Relaxed structures: LaZn2GaGe

In LaZn2GaGe, one Ge atom in 6 was replaced by Al, Ni or Sb. All runs used one cell of 30 atoms, in which the atoms and the lattice relaxed.

LaZn2GaGe (Cmme), relaxed in r2SCAN:
{"group": "Cmme", "cell": {"a": 6.072, "b": 6.1, "c": 10.516}, "sites": [["Ga", "4b", 0.25, 0, 0.5], ["Ge", "4g", 0, 0.25, 0.1361], ["La", "4g", 0, 0.25, 0.7478], ["Zn", "4a", 0.25, 0, 0], ["Zn", "4g", 0, 0.25, 0.3707]]}

LaZn2GaGe (Cmme), relaxed in PBEsol:
{"group": "Cmme", "cell": {"a": 6.009, "b": 6.035, "c": 10.437}, "sites": [["Ga", "4b", 0.25, 0, 0.5], ["Ge", "4g", 0, 0.25, 0.1363], ["La", "4g", 0, 0.25, 0.7496], ["Zn", "4a", 0.25, 0, 0], ["Zn", "4g", 0, 0.25, 0.3699]]}

LaZn2GaGe (Cmme), relaxed in HSE06:
{"group": "Cmme", "cell": {"a": 6.073, "b": 6.106, "c": 10.644}, "sites": [["Ga", "4b", 0.25, 0, 0.5], ["Ge", "4g", 0, 0.25, 0.1373], ["La", "4g", 0, 0.25, 0.7474], ["Zn", "4a", 0.25, 0, 0], ["Zn", "4g", 0, 0.25, 0.3695]]}

LaZn2GaGe (Cmme), relaxed in HSEsol:
{"group": "Cmme", "cell": {"a": 6.005, "b": 6.036, "c": 10.518}, "sites": [["Ga", "4b", 0.25, 0, 0.5], ["Ge", "4g", 0, 0.25, 0.1371], ["La", "4g", 0, 0.25, 0.7479], ["Zn", "4a", 0.25, 0, 0], ["Zn", "4g", 0, 0.25, 0.3695]]}

Al substituting for Ge in LaZn2GaGe (Cmme), 1 in 6, relaxed in r2SCAN:
{"group": "Cmm2", "cell": {"a": 6.057, "b": 18.293, "c": 10.57}, "sites": [["Al", "2a", 0, 0, 0.8662], ["Ga", "4c", 0.25, 0.25, 0.5004], ["Ga", "8f", 0.2479, 0.0834, 0.4994], ["Ge", "2b", 0, 0.5, 0.1387], ["Ge", "4e", 0, 0.167, 0.1365], ["Ge", "4e", 0, 0.3329, 0.8645], ["La", "2a", 0, 0, 0.25], ["La", "2b", 0, 0.5, 0.7473], ["La", "4e", 0, 0.1673, 0.749], ["La", "4e", 0, 0.3341, 0.2506], ["Zn", "2a", 0, 0, 0.6326], ["Zn", "2b", 0, 0.5, 0.3717], ["Zn", "4c", 0.25, 0.25, 0.0001], ["Zn", "4e", 0, 0.1675, 0.3699], ["Zn", "4e", 0, 0.3338, 0.6298], ["Zn", "8f", 0.2494, 0.4172, 0.9986]]}

Al substituting for Ge in LaZn2GaGe (Cmme), 1 in 6, relaxed in PBEsol:
{"group": "Cmm2", "cell": {"a": 5.999, "b": 18.089, "c": 10.483}, "sites": [["Al", "2a", 0, 0, 0.8666], ["Ga", "4c", 0.25, 0.25, 0.5002], ["Ga", "8f", 0.2477, 0.0834, 0.4995], ["Ge", "2b", 0, 0.5, 0.1389], ["Ge", "4e", 0, 0.1668, 0.1363], ["Ge", "4e", 0, 0.333, 0.8638], ["La", "2a", 0, 0, 0.2484], ["La", "2b", 0, 0.5, 0.7483], ["La", "4e", 0, 0.1675, 0.7501], ["La", "4e", 0, 0.334, 0.2497], ["Zn", "2a", 0, 0, 0.6335], ["Zn", "2b", 0, 0.5, 0.3711], ["Zn", "4c", 0.25, 0.25, 0], ["Zn", "4e", 0, 0.1673, 0.369], ["Zn", "4e", 0, 0.3338, 0.6302], ["Zn", "8f", 0.2482, 0.4169, 0.9991]]}

Al substituting for Ge in LaZn2GaGe (Cmme), 1 in 6, relaxed in HSE06:
{"group": "Cmm2", "cell": {"a": 6.066, "b": 18.3, "c": 10.699}, "sites": [["Al", "2a", 0, 0, 0.8647], ["Ga", "4c", 0.25, 0.25, 0.5004], ["Ga", "8f", 0.2481, 0.0835, 0.4994], ["Ge", "2b", 0, 0.5, 0.1397], ["Ge", "4e", 0, 0.1669, 0.1374], ["Ge", "4e", 0, 0.333, 0.8634], ["La", "2a", 0, 0, 0.2506], ["La", "2b", 0, 0.5, 0.7475], ["La", "4e", 0, 0.1674, 0.7491], ["La", "4e", 0, 0.3341, 0.2504], ["Zn", "2a", 0, 0, 0.6335], ["Zn", "2b", 0, 0.5, 0.3702], ["Zn", "4c", 0.25, 0.25, 0.0001], ["Zn", "4e", 0, 0.1675, 0.3684], ["Zn", "4e", 0, 0.3338, 0.6312], ["Zn", "8f", 0.2494, 0.4172, 0.9989]]}

Al substituting for Ge in LaZn2GaGe (Cmme), 1 in 6, relaxed in HSEsol:
{"group": "Cmm2", "cell": {"a": 6.0, "b": 18.089, "c": 10.565}, "sites": [["Al", "2a", 0, 0, 0.8651], ["Ga", "4c", 0.25, 0.25, 0.5003], ["Ga", "8f", 0.2482, 0.0836, 0.4993], ["Ge", "2b", 0, 0.5, 0.1395], ["Ge", "4e", 0, 0.1669, 0.137], ["Ge", "4e", 0, 0.3331, 0.8636], ["La", "2a", 0, 0, 0.2501], ["La", "2b", 0, 0.5, 0.7477], ["La", "4e", 0, 0.1675, 0.7494], ["La", "4e", 0, 0.3341, 0.2501], ["Zn", "2a", 0, 0, 0.633], ["Zn", "2b", 0, 0.5, 0.3703], ["Zn", "4c", 0.25, 0.25, 0.9999], ["Zn", "4e", 0, 0.1675, 0.3684], ["Zn", "4e", 0, 0.3338, 0.6311], ["Zn", "8f", 0.2488, 0.417, 0.9993]]}

Ni substituting for Ge in LaZn2GaGe (Cmme), 1 in 6, relaxed in r2SCAN:
{"group": "Cmm2", "cell": {"a": 6.028, "b": 18.114, "c": 10.616}, "sites": [["Ga", "4c", 0.25, 0.25, 0.5008], ["Ga", "8f", 0.2457, 0.0834, 0.5003], ["Ge", "2b", 0, 0.5, 0.1379], ["Ge", "4e", 0, 0.1662, 0.1349], ["Ge", "4e", 0, 0.3354, 0.8689], ["La", "2a", 0, 0, 0.247], ["La", "2b", 0, 0.5, 0.7507], ["La", "4e", 0, 0.164, 0.753], ["La", "4e", 0, 0.3346, 0.2468], ["Ni", "2a", 0, 0, 0.8634], ["Zn", "2a", 0, 0, 0.6428], ["Zn", "2b", 0, 0.5, 0.3718], ["Zn", "4c", 0.25, 0.25, 0.9997], ["Zn", "4e", 0, 0.1676, 0.368], ["Zn", "4e", 0, 0.3331, 0.6333], ["Zn", "8f", 0.2348, 0.0767, 0.9936]]}

Ni substituting for Ge in LaZn2GaGe (Cmme), 1 in 6, relaxed in PBEsol:
{"group": "Cmm2", "cell": {"a": 5.966, "b": 17.915, "c": 10.537}, "sites": [["Ga", "4c", 0.25, 0.25, 0.5005], ["Ga", "8f", 0.2461, 0.0832, 0.5004], ["Ge", "2b", 0, 0.5, 0.1376], ["Ge", "4e", 0, 0.1659, 0.135], ["Ge", "4e", 0, 0.3356, 0.8681], ["La", "2a", 0, 0, 0.2457], ["La", "2b", 0, 0.5, 0.7512], ["La", "4e", 0, 0.1645, 0.7535], ["La", "4e", 0, 0.3343, 0.2468], ["Ni", "2a", 0, 0, 0.8639], ["Zn", "2a", 0, 0, 0.6434], ["Zn", "2b", 0, 0.5, 0.3704], ["Zn", "4c", 0.25, 0.25, 0.9997], ["Zn", "4e", 0, 0.1673, 0.3673], ["Zn", "4e", 0, 0.3333, 0.6338], ["Zn", "8f", 0.2367, 0.0774, 0.9942]]}

Ni substituting for Ge in LaZn2GaGe (Cmme), 1 in 6, relaxed in HSE06:
{"group": "Cmm2", "cell": {"a": 6.028, "b": 18.09, "c": 10.772}, "sites": [["Ga", "4c", 0.25, 0.25, 0.5008], ["Ga", "8f", 0.2451, 0.0831, 0.5003], ["Ge", "2b", 0, 0.5, 0.1384], ["Ge", "4e", 0, 0.1664, 0.1363], ["Ge", "4e", 0, 0.3355, 0.867], ["La", "2a", 0, 0, 0.2457], ["La", "2b", 0, 0.5, 0.7499], ["La", "4e", 0, 0.1647, 0.7518], ["La", "4e", 0, 0.3346, 0.247], ["Ni", "2a", 0, 0, 0.8647], ["Zn", "2a", 0, 0, 0.6468], ["Zn", "2b", 0, 0.5, 0.3694], ["Zn", "4c", 0.25, 0.25, 0.9998], ["Zn", "4e", 0, 0.1675, 0.3665], ["Zn", "4e", 0, 0.3334, 0.6345], ["Zn", "8f", 0.2356, 0.0774, 0.9941]]}

Ni substituting for Ge in LaZn2GaGe (Cmme), 1 in 6, relaxed in HSEsol:
{"group": "Cmm2", "cell": {"a": 5.957, "b": 17.894, "c": 10.629}, "sites": [["Ga", "4c", 0.25, 0.25, 0.5009], ["Ga", "8f", 0.2455, 0.083, 0.5002], ["Ge", "2b", 0, 0.5, 0.1372], ["Ge", "4e", 0, 0.1663, 0.136], ["Ge", "4e", 0, 0.3356, 0.8672], ["La", "2a", 0, 0, 0.2453], ["La", "2b", 0, 0.5, 0.7504], ["La", "4e", 0, 0.1649, 0.7519], ["La", "4e", 0, 0.3344, 0.2471], ["Ni", "2a", 0, 0, 0.8651], ["Zn", "2a", 0, 0, 0.6462], ["Zn", "2b", 0, 0.5, 0.369], ["Zn", "4c", 0.25, 0.25, 0.9998], ["Zn", "4e", 0, 0.1674, 0.3668], ["Zn", "4e", 0, 0.3335, 0.6343], ["Zn", "8f", 0.2356, 0.0778, 0.9945]]}

Sb substituting for Ge in LaZn2GaGe (Cmme), 1 in 6, relaxed in r2SCAN:
{"group": "Cmm2", "cell": {"a": 6.15, "b": 18.465, "c": 10.512}, "sites": [["Ga", "4c", 0.25, 0.25, 0.4997], ["Ga", "8f", 0.2489, 0.417, 0.4978], ["Ge", "2b", 0, 0.5, 0.1352], ["Ge", "4e", 0, 0.1681, 0.1371], ["Ge", "4e", 0, 0.3311, 0.8596], ["La", "2a", 0, 0, 0.2473], ["La", "2b", 0, 0.5, 0.7435], ["La", "4e", 0, 0.1685, 0.7433], ["La", "4e", 0, 0.3321, 0.2591], ["Sb", "2a", 0, 0, 0.8705], ["Zn", "2a", 0, 0, 0.6189], ["Zn", "2b", 0, 0.5, 0.3695], ["Zn", "4c", 0.25, 0.25, 0.9995], ["Zn", "4e", 0, 0.1662, 0.3722], ["Zn", "4e", 0, 0.3341, 0.6253], ["Zn", "8f", 0.2315, 0.4086, 0.008]]}

Sb substituting for Ge in LaZn2GaGe (Cmme), 1 in 6, relaxed in PBEsol:
{"group": "Cmm2", "cell": {"a": 6.064, "b": 18.238, "c": 10.475}, "sites": [["Ga", "4c", 0.25, 0.25, 0.4996], ["Ga", "8f", 0.2486, 0.417, 0.4978], ["Ge", "2b", 0, 0.5, 0.1358], ["Ge", "4e", 0, 0.1683, 0.1382], ["Ge", "4e", 0, 0.3311, 0.8586], ["La", "2a", 0, 0, 0.2464], ["La", "2b", 0, 0.5, 0.7456], ["La", "4e", 0, 0.1684, 0.7452], ["La", "4e", 0, 0.3323, 0.2567], ["Sb", "2a", 0, 0, 0.8702], ["Zn", "2a", 0, 0, 0.6207], ["Zn", "2b", 0, 0.5, 0.3684], ["Zn", "4c", 0.25, 0.25, 0.9994], ["Zn", "4e", 0, 0.1663, 0.3714], ["Zn", "4e", 0, 0.334, 0.6262], ["Zn", "8f", 0.2324, 0.4088, 0.0077]]}

Sb substituting for Ge in LaZn2GaGe (Cmme), 1 in 6, relaxed in HSE06:
{"group": "Cmm2", "cell": {"a": 6.132, "b": 18.448, "c": 10.691}, "sites": [["Ga", "4c", 0.25, 0.25, 0.4997], ["Ga", "8f", 0.2474, 0.4166, 0.4978], ["Ge", "2b", 0, 0.5, 0.1365], ["Ge", "4e", 0, 0.168, 0.1388], ["Ge", "4e", 0, 0.3317, 0.859], ["La", "2a", 0, 0, 0.2499], ["La", "2b", 0, 0.5, 0.7431], ["La", "4e", 0, 0.1686, 0.7436], ["La", "4e", 0, 0.3322, 0.2581], ["Sb", "2a", 0, 0, 0.8668], ["Zn", "2a", 0, 0, 0.6191], ["Zn", "2b", 0, 0.5, 0.3678], ["Zn", "4c", 0.25, 0.25, 0.9995], ["Zn", "4e", 0, 0.1663, 0.3709], ["Zn", "4e", 0, 0.3338, 0.6276], ["Zn", "8f", 0.2344, 0.4095, 0.0079]]}

Sb substituting for Ge in LaZn2GaGe (Cmme), 1 in 6, relaxed in HSEsol:
{"group": "Cmm2", "cell": {"a": 6.059, "b": 18.227, "c": 10.564}, "sites": [["Ga", "4c", 0.25, 0.25, 0.4996], ["Ga", "8f", 0.2477, 0.4166, 0.4979], ["Ge", "2b", 0, 0.5, 0.1365], ["Ge", "4e", 0, 0.168, 0.1386], ["Ge", "4e", 0, 0.3316, 0.859], ["La", "2a", 0, 0, 0.2491], ["La", "2b", 0, 0.5, 0.7439], ["La", "4e", 0, 0.1685, 0.7442], ["La", "4e", 0, 0.3323, 0.2572], ["Sb", "2a", 0, 0, 0.8677], ["Zn", "2a", 0, 0, 0.6196], ["Zn", "2b", 0, 0.5, 0.368], ["Zn", "4c", 0.25, 0.25, 0.9995], ["Zn", "4e", 0, 0.1663, 0.3708], ["Zn", "4e", 0, 0.3338, 0.6275], ["Zn", "8f", 0.234, 0.4094, 0.0077]]}
